Relaxed structures from a DFT study of interstitial H in amorphous In-Ga-Zn oxide (In:Ga:Zn = 1:2:1)

They can include metastable forms and reference structures, such as a clean host or a free molecule. Learned potentials proposed many of the starting structures, and made any amorphous part.

A periodic cell (Ga36HIn18O99Zn18, charge +1), relaxed in HSE06:
172
Lattice="12.9293 0 0 0 12.9293 0 0 0 12.9293" pbc="T T T"
Zn 5.04 2.253 0.018
O 6.185 11.229 0.149
O 7.41 6.354 0.177
Zn 12.545 7.53 0.424
Ga 4.761 12.439 0.429
In 5.642 5.404 0.483
In 9.395 5.91 0.602
Ga 2.44 10.795 0.608
O 4.454 7.423 0.686
Ga 7.881 11.945 0.684
O 0.972 4.083 0.767
In 5.3 9.362 0.819
O 0.655 0.624 1.045
O 11.487 9.092 1.03
O 3.754 4.655 1.051
Ga 11.999 1.53 1.276
O 10.293 0.951 1.4
O 9.292 7.894 1.405
O 5.096 0.947 1.496
In 2.673 6.638 1.481
O 1.077 7.831 1.546
O 4.041 10.948 1.604
O 1.204 10.827 1.936
O 7.536 2.272 2.482
O 9.168 4.957 2.48
O 7.741 12.391 2.511
Ga 0.799 12.521 2.542
Ga 0.835 3.664 2.629
O 6.092 5.015 2.615
Zn 7.851 8.172 2.62
O 6.08 8.791 2.617
Ga 10.541 8.812 2.629
O 12.338 2.504 2.793
Zn 0.567 9.176 2.785
Zn 9.134 1.176 2.876
Ga 7.66 3.999 2.945
Ga 6.164 1.046 3.043
O 2.408 2.871 3.243
In 4.054 4.263 3.218
O 9.013 9.675 3.216
O 3.144 6.11 3.413
Zn 3.676 11.458 3.465
O 12.219 12.806 3.502
O 0.326 5.106 3.598
O 10.989 7.202 3.595
O 4.903 2.438 3.784
O 11.825 9.61 3.849
O 2.164 12.803 3.762
Ga 9.69 5.947 3.945
Ga 8.259 11.162 3.868
Ga 3.292 1.399 4.093
O 4.744 12.927 4.09
O 8.198 7.005 4.249
Ga 5.596 9.227 4.34
Ga 11.843 1.609 4.471
O 10.003 1.796 4.52
Zn 6.19 5.94 4.454
O 0.987 8.181 4.54
O 3.86 9.82 4.467
O 6.655 10.701 4.707
O 7.024 1.038 4.839
O 7.557 4.266 4.809
O 9.562 11.985 4.839
In 1.639 6.122 4.878
In 11.595 11.388 4.945
Ga 12.027 7.935 4.982
Zn 12.021 4.682 5.133
O 4.905 4.71 5.324
O 5.97 7.711 5.345
O 10.127 4.904 5.365
In 6.033 2.906 5.504
O 12.726 2.943 5.464
In 2.308 9.327 5.708
Zn 1.258 12.741 5.747
O 0.823 10.816 5.821
In 5.941 12.367 5.812
In 8.844 0.786 5.937
O 2.511 1.458 5.917
H 4.092 7.4 5.926
Ga 7.793 7.587 5.948
O 12.289 0.449 5.984
O 12.674 6.376 5.996
O 2.144 4.498 6.148
O 3.163 7.306 6.219
Ga 1.327 2.916 6.44
Ga 8.651 4.39 6.443
O 10.98 8.314 6.471
Zn 3.809 5.093 6.848
O 7.685 12.31 6.947
O 4.986 1.732 6.98
O 8.048 6.108 7.05
O 8.116 9.034 6.991
O 11.331 11.275 7.046
O 4.321 11.946 6.993
O 7.454 2.915 7.1
Ga 3.514 0.616 7.426
Ga 11.382 0.14 7.591
O 9.909 1.239 7.736
In 10.091 9.737 7.711
O 2.428 9.46 7.804
O 1.748 12.556 7.775
In 12.199 7.188 7.889
O 4.947 8.583 7.991
In 0.629 10.714 8.019
O 0.997 2.556 8.227
O 9.492 4.28 8.161
Zn 4.359 10.456 8.214
Ga 6.194 2.214 8.321
Ga 3.254 7.646 8.281
Ga 6.739 8.824 8.294
O 4.044 5.928 8.494
O 1.244 6.916 8.547
O 12.081 9.243 8.7
Ga 7.683 11.9 8.734
Ga 8.798 6.057 8.803
O 6.431 10.526 8.907
Ga 9.752 2.667 8.984
O 6.655 0.628 9.071
Ga 1.195 0.88 9.051
O 9.398 11.114 9.075
O 12.382 12.92 9.097
O 10.567 6.681 9.192
O 3.187 1.115 9.272
O 7.763 7.729 9.34
O 5.29 3.296 9.496
Zn 0.178 3.576 9.696
Zn 5.392 5.214 9.655
O 11.377 2.565 9.812
O 4.027 10.92 10.148
Zn 3.471 2.899 10.163
O 7.66 5.319 10.164
O 3.084 8.025 10.231
O 0.998 10.446 10.235
O 8.469 2.428 10.443
In 1.375 6.274 10.471
Ga 12.383 9.457 10.522
O 2.026 4.17 10.619
Zn 3.787 12.761 10.604
Ga 11.882 1.021 10.716
O 12.456 5.153 10.674
Ga 2.658 9.802 10.66
O 7.726 11.814 10.746
O 0.805 1.201 10.867
Zn 6.124 10.556 10.905
In 7.075 0.844 11.046
Ga 11.155 6.593 11.006
Ga 9.605 11.42 11.004
O 10.38 0.181 11.321
O 5.278 6.157 11.323
In 7.291 7.278 11.283
O 12.666 7.779 11.258
O 10.885 10.066 11.319
Ga 7.792 3.952 11.382
O 5.157 0.553 11.747
O 9.592 7.525 11.721
O 5.81 8.809 11.729
Ga 4.04 7.457 11.751
O 3.22 2.513 12.236
O 2.464 6.22 12.255
O 6.292 3.601 12.407
Zn 1.847 1.109 12.521
O 11.744 2.362 12.54
O 9.213 3.988 12.546
Zn 12.267 4.243 12.529
O 2.899 9.43 12.451
In 9.632 1.887 12.573
Ga 2.468 4.217 12.562
O 2.95 12.344 12.594
Ga 10.006 9.096 12.795
O 8.994 10.697 12.828
O 7.92 0.726 12.897
O 11.402 5.964 12.911

A periodic cell (Ga36HIn18O99Zn18, charge +1), relaxed in r2SCAN:
172
Lattice="12.9293 0 0 0 12.9293 0 0 0 12.9293" pbc="T T T"
O 7.434 6.358 0.135
O 6.173 11.269 0.128
In 5.66 5.399 0.424
Zn 12.576 7.487 0.423
Ga 4.755 12.483 0.456
In 9.401 5.905 0.594
Ga 2.44 10.822 0.593
O 0.926 4.024 0.705
O 4.458 7.436 0.688
Ga 7.878 11.933 0.687
In 5.292 9.395 0.778
O 0.662 0.634 1.036
O 3.66 4.737 1.006
O 11.537 9.069 1.003
Ga 11.993 1.519 1.267
O 10.28 0.943 1.415
O 9.309 7.902 1.385
O 5.085 1.02 1.526
In 2.731 6.65 1.562
O 1.109 7.793 1.564
O 4.034 10.997 1.605
O 1.183 10.82 1.903
O 6.03 4.835 2.43
O 7.546 2.296 2.48
O 9.158 4.946 2.467
O 7.677 12.42 2.502
Ga 0.811 12.517 2.53
Ga 0.863 3.609 2.562
Zn 7.862 8.206 2.606
Ga 10.564 8.814 2.604
O 6.119 8.889 2.576
O 12.315 2.522 2.778
Zn 0.588 9.175 2.772
Zn 9.186 1.35 2.894
Ga 6.272 0.967 3.012
In 4.098 4.145 2.984
Ga 7.606 4.055 2.977
O 2.443 2.77 3.093
O 9.047 9.777 3.087
O 11.096 7.168 3.496
Zn 3.676 11.467 3.475
O 12.225 12.806 3.489
O 0.497 5.08 3.562
O 3.412 6.057 3.603
O 11.846 9.6 3.827
O 2.168 12.78 3.762
Ga 9.734 5.974 3.89
Ga 8.3 11.216 3.852
O 4.856 2.54 3.987
O 4.765 0.029 4.053
Ga 3.315 1.383 4.107
O 8.364 7.136 4.19
Ga 5.653 9.353 4.292
O 3.867 9.798 4.404
Ga 11.874 1.578 4.467
O 1.019 8.131 4.475
O 10.046 1.842 4.555
O 6.699 10.793 4.71
O 7.063 1.024 4.818
O 7.64 4.117 4.832
Ga 12.074 7.901 4.929
In 11.624 11.361 4.945
O 9.601 12.002 4.858
Zn 12.049 4.656 5.02
In 1.672 6.073 4.986
Zn 4.621 6.625 5.119
O 10.185 4.953 5.329
O 6.011 7.88 5.333
O 12.767 2.937 5.413
In 6.116 2.886 5.559
In 2.363 9.226 5.699
Zn 1.291 12.663 5.73
Ga 7.78 7.508 5.847
O 0.859 10.752 5.786
In 5.935 12.424 5.847
O 2.512 1.38 5.916
O 12.332 0.431 5.993
In 8.863 0.805 5.954
O 12.686 6.306 5.958
O 2.311 4.302 6.07
O 5.213 4.911 6.109
O 3.071 7.194 6.238
Ga 1.325 2.809 6.431
Ga 8.718 4.364 6.376
O 11.03 8.294 6.416
H 5.989 5.284 6.569
O 5.024 1.597 6.945
O 8.15 8.952 6.938
O 4.282 11.864 6.945
O 7.946 6.031 7.001
O 7.7 12.325 6.965
O 11.38 11.236 7.061
O 7.512 2.805 7.167
Zn 3.531 4.898 7.301
Ga 3.504 0.537 7.437
Ga 11.407 0.108 7.598
O 9.945 1.22 7.739
In 10.091 9.685 7.689
O 2.445 9.434 7.808
O 1.739 12.517 7.787
In 12.175 7.135 7.853
O 4.95 8.516 7.995
In 0.623 10.658 7.989
O 9.524 4.284 8.105
O 0.997 2.529 8.224
Ga 3.237 7.625 8.225
Ga 6.753 8.783 8.214
Zn 4.373 10.401 8.192
Ga 6.182 2.144 8.328
O 1.219 6.839 8.483
O 3.943 5.926 8.741
Ga 8.764 6.042 8.749
O 12.075 9.19 8.699
Ga 7.687 11.865 8.73
Ga 9.746 2.663 8.948
O 6.438 10.483 8.853
O 6.541 0.542 9.097
Ga 1.192 0.845 9.07
O 9.413 11.086 9.059
O 12.375 12.912 9.129
O 10.527 6.679 9.156
O 3.184 1.092 9.272
O 7.776 7.706 9.295
O 5.198 3.303 9.367
Zn 0.161 3.568 9.681
Zn 5.449 5.183 9.713
O 11.361 2.579 9.812
O 7.605 5.292 10.099
O 4.05 10.92 10.128
Zn 3.443 2.887 10.156
O 3.038 8.036 10.22
O 0.996 10.452 10.226
O 8.44 2.408 10.381
In 1.368 6.296 10.437
Ga 12.388 9.447 10.516
O 1.985 4.157 10.579
O 12.427 5.152 10.639
Ga 2.662 9.814 10.644
Zn 3.796 12.754 10.612
Ga 11.869 1.036 10.731
O 7.721 11.784 10.728
O 0.804 1.231 10.875
Zn 6.103 10.548 10.854
In 7.066 0.82 11.044
Ga 11.142 6.593 10.976
Ga 9.606 11.402 10.99
O 10.354 0.178 11.311
Ga 7.807 3.94 11.33
O 5.268 6.177 11.34
In 7.306 7.316 11.258
O 12.67 7.765 11.251
O 10.896 10.065 11.32
Ga 3.984 7.445 11.745
O 9.598 7.53 11.693
O 5.819 8.825 11.7
O 5.139 0.581 11.764
O 3.228 2.555 12.227
O 2.423 6.241 12.245
O 6.262 3.595 12.284
O 2.938 9.453 12.447
Zn 1.855 1.148 12.521
O 11.727 2.331 12.517
O 9.226 3.983 12.492
Ga 2.409 4.248 12.507
Zn 12.224 4.219 12.473
In 9.611 1.872 12.571
O 2.942 12.376 12.58
Ga 10.025 9.091 12.794
O 8.999 10.697 12.823
O 7.895 0.726 12.906
Zn 5.056 2.265 12.924
O 11.411 5.95 12.9

A periodic cell (Ga36HIn18O99Zn18, charge +1), relaxed in HSE06:
172
Lattice="12.9293 0 0 0 12.9293 0 0 0 12.9293" pbc="T T T"
O 7.45 6.296 0.094
O 6.181 11.275 0.128
In 5.661 5.39 0.411
Zn 12.576 7.494 0.415
Ga 4.769 12.484 0.451
In 9.403 5.899 0.606
Ga 2.457 10.825 0.596
O 0.925 4.034 0.72
O 4.446 7.446 0.68
Ga 7.885 11.94 0.673
In 5.304 9.395 0.769
O 0.658 0.618 1.039
O 3.655 4.753 1.002
O 11.524 9.061 1.01
Ga 12.003 1.523 1.26
O 10.29 0.964 1.41
O 9.296 7.894 1.38
O 5.102 1.014 1.52
In 2.739 6.653 1.568
O 1.108 7.766 1.574
O 4.051 10.993 1.598
O 1.206 10.818 1.91
O 6.018 4.824 2.409
O 7.541 2.297 2.499
O 9.136 4.96 2.475
O 7.676 12.417 2.49
Ga 0.813 12.51 2.533
Ga 0.86 3.614 2.577
Zn 7.862 8.203 2.622
Ga 10.554 8.804 2.605
O 6.114 8.891 2.567
O 12.335 2.502 2.782
Zn 0.581 9.167 2.765
Zn 9.194 1.364 2.886
Ga 6.279 0.956 3.008
In 4.095 4.147 2.976
Ga 7.591 4.058 2.978
O 2.447 2.781 3.094
O 9.044 9.773 3.077
O 11.078 7.17 3.512
Zn 3.681 11.478 3.467
O 12.236 12.789 3.502
O 0.488 5.07 3.589
O 3.397 6.047 3.597
O 11.839 9.595 3.829
Ga 8.293 11.21 3.833
O 2.172 12.788 3.76
Ga 9.721 5.973 3.902
O 4.842 2.557 3.997
O 4.769 0.043 4.052
Ga 3.313 1.393 4.112
O 8.362 7.141 4.208
Ga 5.643 9.356 4.281
O 3.864 9.812 4.414
Ga 11.879 1.569 4.47
O 1.012 8.129 4.485
O 10.052 1.813 4.557
O 6.691 10.796 4.694
O 7.064 1.017 4.824
O 7.621 4.12 4.83
O 9.593 11.985 4.842
Ga 12.067 7.901 4.935
In 11.614 11.354 4.937
In 1.658 6.072 4.995
Zn 12.039 4.653 5.056
Zn 4.611 6.625 5.12
O 10.164 4.937 5.327
O 6.006 7.882 5.313
O 12.757 2.928 5.426
In 6.118 2.871 5.552
In 2.361 9.217 5.693
Zn 1.287 12.655 5.733
O 0.861 10.737 5.807
In 5.94 12.42 5.839
In 8.872 0.771 5.939
O 2.51 1.386 5.918
Ga 7.764 7.511 5.857
O 12.337 0.426 5.989
O 12.676 6.314 5.97
O 2.278 4.319 6.096
O 5.208 4.909 6.1
O 3.062 7.193 6.233
Ga 1.319 2.809 6.436
Ga 8.695 4.367 6.382
O 11.04 8.305 6.428
H 5.982 5.273 6.559
O 5.02 1.608 6.946
O 7.94 6.036 7.005
O 8.153 8.943 6.951
O 11.352 11.247 7.034
O 4.305 11.879 6.955
O 7.694 12.326 6.962
O 7.481 2.842 7.17
Zn 3.544 4.902 7.292
Ga 3.508 0.542 7.432
Ga 11.407 0.109 7.584
O 9.942 1.22 7.72
In 10.095 9.701 7.677
O 2.459 9.423 7.794
O 1.742 12.509 7.785
In 12.167 7.15 7.86
O 4.968 8.525 7.987
In 0.652 10.642 7.988
O 9.511 4.279 8.105
O 0.999 2.526 8.227
Ga 3.259 7.637 8.227
Ga 6.765 8.788 8.231
Zn 4.389 10.407 8.199
Ga 6.168 2.16 8.327
O 1.192 6.855 8.505
O 3.944 5.94 8.732
O 12.079 9.214 8.69
Ga 7.692 11.871 8.729
Ga 8.759 6.038 8.753
Ga 9.74 2.659 8.941
O 6.453 10.485 8.868
O 6.574 0.571 9.096
Ga 1.192 0.841 9.059
O 9.409 11.076 9.057
O 12.374 12.921 9.11
O 10.528 6.669 9.158
O 3.182 1.084 9.267
O 7.761 7.688 9.303
O 5.172 3.314 9.356
Zn 0.147 3.569 9.677
Zn 5.446 5.191 9.719
O 11.356 2.57 9.801
O 7.61 5.286 10.106
O 4.054 10.916 10.131
Zn 3.427 2.88 10.16
O 3.05 8.04 10.225
O 1.007 10.437 10.212
O 8.451 2.418 10.391
In 1.351 6.285 10.434
Ga 12.389 9.452 10.507
O 1.974 4.158 10.592
O 12.422 5.156 10.646
Ga 2.672 9.812 10.649
Zn 3.814 12.751 10.607
Ga 11.874 1.028 10.709
O 7.74 11.804 10.722
O 0.803 1.204 10.866
Zn 6.141 10.547 10.869
In 7.084 0.828 11.04
Ga 11.137 6.602 10.978
Ga 9.619 11.406 10.986
O 12.661 7.772 11.246
O 10.371 0.178 11.308
Ga 7.817 3.95 11.349
O 5.261 6.187 11.348
In 7.317 7.316 11.265
O 10.909 10.075 11.323
O 9.599 7.548 11.69
O 5.888 8.836 11.73
O 5.159 0.583 11.755
Ga 3.949 7.415 11.753
O 3.218 2.557 12.234
O 2.407 6.24 12.236
O 6.259 3.596 12.278
O 2.931 9.458 12.448
Zn 1.848 1.132 12.517
O 11.737 2.336 12.517
O 9.231 3.968 12.511
Ga 2.398 4.246 12.514
Zn 12.221 4.229 12.483
In 9.631 1.871 12.562
O 2.96 12.377 12.587
Ga 10.025 9.097 12.791
O 9.006 10.704 12.814
O 7.92 0.729 12.891
Zn 5.053 2.259 12.913
O 11.394 5.957 12.896

A periodic cell (Ga36HIn18O99Zn18, charge -1), relaxed in r2SCAN:
172
Lattice="12.9293 0 0 0 12.9293 0 0 0 12.9293" pbc="T T T"
O 7.397 6.383 0.164
O 6.199 11.237 0.172
Zn 12.571 7.487 0.439
In 5.643 5.37 0.481
Ga 4.765 12.442 0.458
In 9.375 5.904 0.586
Ga 2.433 10.787 0.578
O 0.954 4.056 0.741
O 4.456 7.428 0.677
Ga 7.897 11.933 0.707
In 5.306 9.363 0.789
O 0.644 0.617 1.022
O 11.522 9.072 1.001
O 3.678 4.727 1.117
Ga 12.002 1.546 1.273
O 10.292 0.974 1.408
O 9.293 7.905 1.382
O 5.1 0.964 1.517
O 1.122 7.83 1.533
In 2.72 6.633 1.575
O 4.025 10.955 1.598
O 1.19 10.824 1.907
O 7.548 2.319 2.46
O 6.069 4.907 2.497
O 9.179 4.956 2.469
O 7.779 12.434 2.514
Ga 0.799 12.521 2.525
Ga 0.897 3.656 2.606
Zn 7.852 8.174 2.626
Ga 10.547 8.822 2.602
O 6.111 8.864 2.599
O 12.37 2.523 2.784
Zn 0.587 9.179 2.774
Zn 9.121 1.246 2.871
Ga 6.195 1.093 3.047
Ga 7.625 4.065 2.99
O 9.026 9.754 3.11
O 2.472 2.9 3.254
In 4.167 4.306 3.27
O 11.082 7.19 3.498
Zn 3.665 11.486 3.459
O 12.206 12.804 3.473
O 0.455 5.134 3.562
O 3.339 6.224 3.587
O 2.154 12.828 3.75
O 4.947 2.459 3.849
O 11.826 9.626 3.811
Ga 9.749 5.968 3.906
Ga 8.3 11.208 3.874
O 4.73 0.018 4.092
Ga 3.32 1.42 4.107
O 8.372 7.127 4.211
Ga 5.636 9.339 4.312
Ga 11.853 1.585 4.449
O 3.866 9.834 4.411
O 10.022 1.804 4.51
O 0.991 8.191 4.484
O 6.682 10.796 4.703
O 7.056 1.045 4.814
O 7.659 4.139 4.844
Ga 12.048 7.941 4.931
O 9.599 11.975 4.901
In 1.666 6.146 4.982
In 11.631 11.374 4.953
Zn 12.087 4.678 5.056
O 10.203 4.938 5.336
Zn 4.674 6.56 5.344
O 12.708 2.921 5.429
O 6.019 7.886 5.374
O 4.758 4.653 5.544
In 6.073 2.967 5.555
In 2.363 9.274 5.706
Zn 1.298 12.709 5.736
O 0.858 10.791 5.769
In 5.932 12.446 5.849
In 8.847 0.828 5.95
O 2.518 1.443 5.937
O 12.645 6.379 5.95
Ga 7.79 7.509 5.868
O 12.317 0.423 5.977
O 1.962 4.498 6.229
O 3.058 7.297 6.229
Ga 8.723 4.375 6.393
O 11.005 8.338 6.419
Ga 1.269 2.857 6.475
O 5.103 1.562 6.947
O 8.143 8.976 6.946
O 8.052 6.068 7.02
O 4.271 11.893 6.959
O 7.71 12.315 6.953
O 7.547 2.807 7.129
O 11.396 11.243 7.076
Zn 3.61 4.576 7.206
Ga 3.518 0.587 7.44
Ga 11.417 0.122 7.598
O 9.951 1.226 7.739
In 10.076 9.716 7.686
O 2.428 9.461 7.83
O 1.72 12.524 7.773
In 12.187 7.161 7.853
H 3.372 3.186 8.003
O 4.942 8.556 7.998
In 0.614 10.673 7.991
O 9.536 4.276 8.131
O 0.834 2.455 8.23
Ga 3.261 7.57 8.173
Ga 6.745 8.795 8.219
Zn 4.346 10.423 8.193
Ga 6.256 2.15 8.328
O 4.099 5.906 8.491
O 1.223 6.86 8.515
O 12.067 9.196 8.703
Ga 7.691 11.874 8.729
Ga 8.795 6.056 8.768
O 6.441 10.498 8.856
Ga 9.751 2.658 8.967
O 6.614 0.541 9.09
Ga 1.186 0.821 9.085
O 9.416 11.109 9.069
O 12.361 12.873 9.143
O 10.558 6.674 9.176
O 3.174 1.064 9.281
O 7.776 7.726 9.307
O 5.476 3.244 9.577
Zn 5.46 5.196 9.629
Zn 3.438 3.069 9.704
Zn 0.16 3.541 9.712
O 11.344 2.559 9.855
O 7.643 5.312 10.121
O 4.044 10.912 10.14
O 3.07 7.979 10.202
O 1 10.431 10.235
O 8.456 2.396 10.408
In 1.38 6.265 10.451
Ga 12.389 9.432 10.518
O 2.033 4.139 10.583
Ga 2.671 9.764 10.611
Zn 3.758 12.757 10.64
Ga 11.867 1.004 10.736
O 12.447 5.129 10.669
Zn 6.098 10.54 10.85
O 7.714 11.771 10.75
O 0.792 1.19 10.892
Ga 11.154 6.574 10.995
Ga 9.597 11.398 11.008
In 7.053 0.82 11.056
O 10.36 0.163 11.34
Ga 7.756 3.923 11.324
O 5.266 6.124 11.321
In 7.277 7.282 11.256
O 12.673 7.754 11.26
O 10.886 10.045 11.31
Ga 3.997 7.405 11.746
O 9.597 7.505 11.7
O 5.812 8.815 11.694
O 5.142 0.534 11.772
O 2.447 6.203 12.254
O 3.204 2.518 12.355
O 6.301 3.571 12.401
O 2.909 9.423 12.422
Zn 1.864 1.146 12.533
O 11.734 2.361 12.532
O 9.207 4.006 12.472
Zn 12.263 4.234 12.522
In 9.614 1.901 12.57
Ga 2.473 4.209 12.552
O 2.939 12.349 12.588
Ga 10.014 9.074 12.791
O 9.012 10.69 12.833
O 7.917 0.716 12.902
Zn 5.024 2.249 12.927
O 11.408 5.952 12.919

A periodic cell (Ga36HIn18O99Zn18, charge -1), relaxed in HSE06:
172
Lattice="12.9293 0 0 0 12.9293 0 0 0 12.9293" pbc="T T T"
O 7.406 6.348 0.144
O 6.215 11.247 0.185
Zn 12.571 7.498 0.426
In 5.645 5.367 0.47
Ga 4.783 12.445 0.458
In 9.374 5.903 0.595
Ga 2.452 10.792 0.579
O 4.444 7.45 0.667
Ga 7.916 11.94 0.7
O 0.953 4.084 0.762
In 5.33 9.367 0.789
O 0.631 0.59 1.021
O 11.511 9.067 1.006
O 3.681 4.754 1.108
Ga 12.011 1.548 1.269
O 10.301 0.996 1.402
O 9.286 7.901 1.38
O 5.119 0.96 1.516
O 1.114 7.797 1.547
In 2.731 6.643 1.573
O 4.043 10.948 1.591
O 1.217 10.818 1.916
O 7.54 2.324 2.476
O 6.058 4.895 2.48
O 9.163 4.971 2.475
O 7.827 12.422 2.506
Ga 0.795 12.508 2.526
Ga 0.896 3.663 2.621
Zn 7.858 8.168 2.648
Ga 10.544 8.811 2.605
O 6.114 8.865 2.598
O 12.396 2.498 2.79
Zn 0.586 9.168 2.77
Zn 9.111 1.232 2.856
Ga 7.616 4.07 2.994
Ga 6.176 1.124 3.06
O 9.032 9.739 3.126
O 2.479 2.914 3.255
In 4.166 4.312 3.265
O 11.07 7.19 3.515
Zn 3.667 11.492 3.451
O 12.211 12.783 3.482
O 0.438 5.122 3.589
O 3.318 6.213 3.579
O 2.15 12.833 3.745
O 11.826 9.619 3.815
O 4.936 2.469 3.859
Ga 9.741 5.964 3.917
Ga 8.306 11.199 3.868
O 4.721 0.033 4.094
Ga 3.308 1.426 4.112
O 8.371 7.122 4.231
Ga 5.636 9.346 4.307
Ga 11.852 1.573 4.449
O 3.868 9.845 4.422
O 10.023 1.767 4.503
O 0.985 8.186 4.494
O 6.678 10.807 4.689
O 7.05 1.046 4.817
O 7.644 4.142 4.844
Ga 12.044 7.938 4.939
In 11.626 11.365 4.95
O 9.596 11.947 4.916
In 1.651 6.145 4.982
Zn 12.079 4.67 5.092
O 10.186 4.921 5.335
Zn 4.666 6.57 5.33
O 12.699 2.905 5.444
O 6.02 7.89 5.361
O 4.757 4.66 5.531
In 6.065 2.976 5.558
In 2.364 9.262 5.699
Zn 1.294 12.698 5.739
O 0.863 10.774 5.781
In 5.929 12.451 5.838
In 8.847 0.803 5.934
O 2.512 1.443 5.938
Ga 7.781 7.509 5.88
O 12.317 0.412 5.97
O 12.637 6.384 5.966
O 1.946 4.5 6.221
O 3.051 7.293 6.226
Ga 8.703 4.379 6.398
O 11.014 8.345 6.431
Ga 1.266 2.858 6.479
O 5.102 1.572 6.946
O 8.05 6.071 7.029
O 8.149 8.967 6.96
O 4.29 11.909 6.968
O 7.693 12.327 6.95
O 7.52 2.838 7.129
O 11.393 11.244 7.063
Zn 3.601 4.601 7.187
Ga 3.522 0.596 7.434
Ga 11.414 0.12 7.582
O 9.946 1.225 7.72
In 10.083 9.728 7.674
O 2.441 9.453 7.814
O 1.717 12.514 7.771
In 12.179 7.17 7.861
H 3.35 3.172 7.951
O 4.958 8.562 7.99
In 0.632 10.658 7.981
O 9.522 4.269 8.131
O 0.838 2.455 8.234
Ga 3.28 7.582 8.172
Ga 6.756 8.799 8.233
Zn 4.356 10.428 8.196
Ga 6.248 2.159 8.327
O 4.09 5.912 8.493
O 1.199 6.868 8.536
O 12.07 9.207 8.695
Ga 7.693 11.88 8.724
Ga 8.793 6.047 8.775
O 6.452 10.5 8.865
Ga 9.744 2.652 8.96
O 6.643 0.564 9.095
Ga 1.185 0.816 9.074
O 9.41 11.101 9.06
O 12.355 12.885 9.122
O 10.56 6.659 9.18
O 3.17 1.058 9.271
O 7.758 7.708 9.316
O 5.446 3.26 9.549
Zn 5.461 5.207 9.636
Zn 3.416 3.08 9.656
Zn 0.147 3.537 9.717
O 11.335 2.55 9.85
O 7.652 5.308 10.134
O 4.046 10.912 10.142
O 3.084 7.989 10.201
O 1.004 10.42 10.212
O 8.459 2.404 10.414
In 1.373 6.247 10.447
Ga 12.391 9.434 10.508
O 2.034 4.132 10.595
Ga 2.673 9.768 10.61
Zn 3.781 12.761 10.634
Ga 11.869 0.993 10.712
O 12.449 5.131 10.68
O 7.73 11.781 10.743
O 0.789 1.163 10.882
Zn 6.126 10.54 10.855
Ga 11.152 6.581 10.998
Ga 9.608 11.4 11.001
In 7.073 0.819 11.057
O 10.373 0.162 11.336
Ga 7.766 3.927 11.342
O 5.268 6.146 11.326
In 7.283 7.282 11.264
O 12.665 7.759 11.256
O 10.897 10.053 11.308
Ga 3.971 7.39 11.749
O 9.596 7.521 11.697
O 5.87 8.832 11.724
O 5.163 0.538 11.768
O 2.44 6.203 12.239
O 3.179 2.513 12.413
O 6.288 3.577 12.386
O 2.882 9.428 12.416
Zn 1.852 1.125 12.532
O 11.745 2.372 12.538
O 9.205 3.993 12.494
Zn 12.263 4.247 12.538
In 9.636 1.902 12.563
Ga 2.465 4.206 12.564
O 2.962 12.35 12.594
Ga 10.014 9.078 12.787
O 9.021 10.693 12.822
O 7.946 0.717 12.889
Zn 5.014 2.247 12.92
O 11.389 5.961 12.913
